Relaxed structures: Zn0.4375Cd0.5625Se/Zn0.3125Cd0.1875Mg0.5Se on InP(001)

Each layer is strained to the substrate's lattice, and an alloy is one quasirandom cell.

Bulk Zn0.3125Cd0.1875Mg0.5Se, strained in its (001) plane (3 Cd, 8 Mg, 16 Se and 5 Zn atoms), relaxed in r2SCAN+rVV10:
32
Lattice="8.3226 0 0 0 8.3226 0 0 0 11.7351" pbc="T T T"
Mg 4.123 -0.001 0.703
Mg 4.122 4.163 0.706
Zn 0.032 8.309 0.727
Mg 0.039 4.162 0.759
Se 6.3 0.062 2.094
Se 6.23 4.117 2.168
Se 2.021 8.31 2.185
Se 2.095 4.148 2.269
Mg 2.073 2.037 3.715
Mg 6.258 2.072 3.72
Mg 2.073 6.256 3.706
Cd 6.271 6.279 3.687
Se 4.152 2.013 5.199
Se 4.118 6.296 5.212
Se 0.018 2.082 5.25
Se 0.056 6.241 5.266
Zn 0.03 4.167 6.608
Mg 4.119 4.16 6.627
Zn 0.031 8.317 6.599
Zn 4.126 8.307 6.603
Se 6.307 4.161 7.945
Se 6.243 8.319 7.874
Se 2.073 8.274 8.015
Se 2 4.236 8.091
Mg 2.041 2.075 9.477
Cd 6.281 2.05 9.511
Zn 2.048 6.282 9.489
Cd 6.274 6.268 9.518
Se 4.043 6.244 10.942
Se 4.095 2.083 10.979
Se 0.114 6.301 11.034
Se 0.064 2.017 11.083

A superlattice of the two layers (18 Cd, 14 Mg, 48 Se and 16 Zn atoms), relaxed in r2SCAN:
96
Lattice="8.3226 0 0 0 8.3226 0 0 0 35.4028" pbc="T T T"
Zn 0.028 0.035 0.72
Cd 4.137 0.035 0.719
Zn 0.025 4.127 0.736
Cd 4.133 4.115 0.752
Se 6.353 0.006 2.118
Se 1.974 0.108 2.215
Se 6.361 4.159 2.16
Se 1.957 4.045 2.259
Zn 2.011 2.053 3.704
Cd 6.294 2.063 3.749
Cd 2.029 6.256 3.711
Cd 6.311 6.264 3.735
Se 4.028 2.076 5.103
Se 4.163 6.24 5.246
Se 0.125 1.961 5.268
Se 0.014 6.359 5.403
Zn 0.039 0.04 6.802
Cd 4.107 0.046 6.795
Cd 0.039 4.117 6.768
Cd 4.098 4.109 6.787
Se 6.354 0.125 8.203
Se 1.954 0.002 8.34
Se 6.246 4.046 8.306
Se 2.052 4.162 8.444
Zn 2.021 2.056 9.723
Zn 6.318 2.057 9.711
Zn 2.01 6.269 9.728
Cd 6.314 6.275 9.712
Se 4.168 2.05 10.929
Se 4.047 6.257 11.057
Se 0.006 2.075 11.165
Se 0.118 6.245 11.289
Zn 0.034 0.037 12.583
Cd 4.11 0.041 12.605
Zn 0.032 4.122 12.582
Cd 4.104 4.107 12.564
Se 6.35 0.004 13.97
Se 6.341 4.161 13.963
Se 1.955 0.112 14.107
Se 1.957 4.031 14.106
Zn 2.008 2.062 15.582
Cd 6.285 2.081 15.575
Cd 2.027 6.236 15.561
Cd 6.303 6.246 15.564
Se 4.04 2.085 16.973
Se 0.099 2.039 17.12
Se 4.167 6.233 17.098
Se 0.001 6.289 17.242
Mg 4.14 0.034 18.495
Mg 4.135 4.124 18.52
Zn 0.027 0.037 18.552
Mg 0.022 4.131 18.599
Se 6.293 0.098 19.907
Se 2.037 0.019 19.971
Se 6.22 4.066 19.995
Se 2.1 4.149 20.06
Cd 6.263 6.274 21.449
Mg 2.068 2.055 21.511
Mg 2.064 6.273 21.461
Mg 6.266 2.053 21.561
Se 4.142 2.019 22.989
Se 0.032 2.082 23.05
Se 0.056 6.243 23.028
Se 4.106 6.302 22.97
Zn 0.036 4.18 24.392
Mg 4.119 4.174 24.384
Zn 0.035 8.307 24.382
Zn 4.126 8.305 24.373
Se 6.24 8.319 25.638
Se 6.299 4.165 25.705
Se 2.083 8.265 25.783
Se 2.015 4.223 25.861
Mg 2.067 2.056 27.24
Zn 2.058 6.274 27.244
Cd 6.267 2.053 27.27
Cd 6.258 6.269 27.276
Se 4.042 6.247 28.711
Se 0.071 2.009 28.808
Se 4.1 2.081 28.763
Se 0.114 6.314 28.756
Mg 0.038 4.173 30.167
Mg 4.127 4.175 30.21
Zn 0.042 8.307 30.197
Mg 4.131 8.313 30.212
Se 6.324 0.026 31.57
Se 6.269 4.131 31.604
Se 2.057 4.169 31.703
Se 2.013 8.315 31.67
Mg 6.321 2.075 33.115
Mg 2.028 2.076 33.15
Mg 2.024 6.247 33.164
Cd 6.332 6.25 33.183
Se 4.183 2.081 34.481
Se 4.111 6.231 34.592
Se 0.004 2.085 34.723
Se 0.083 6.239 34.828
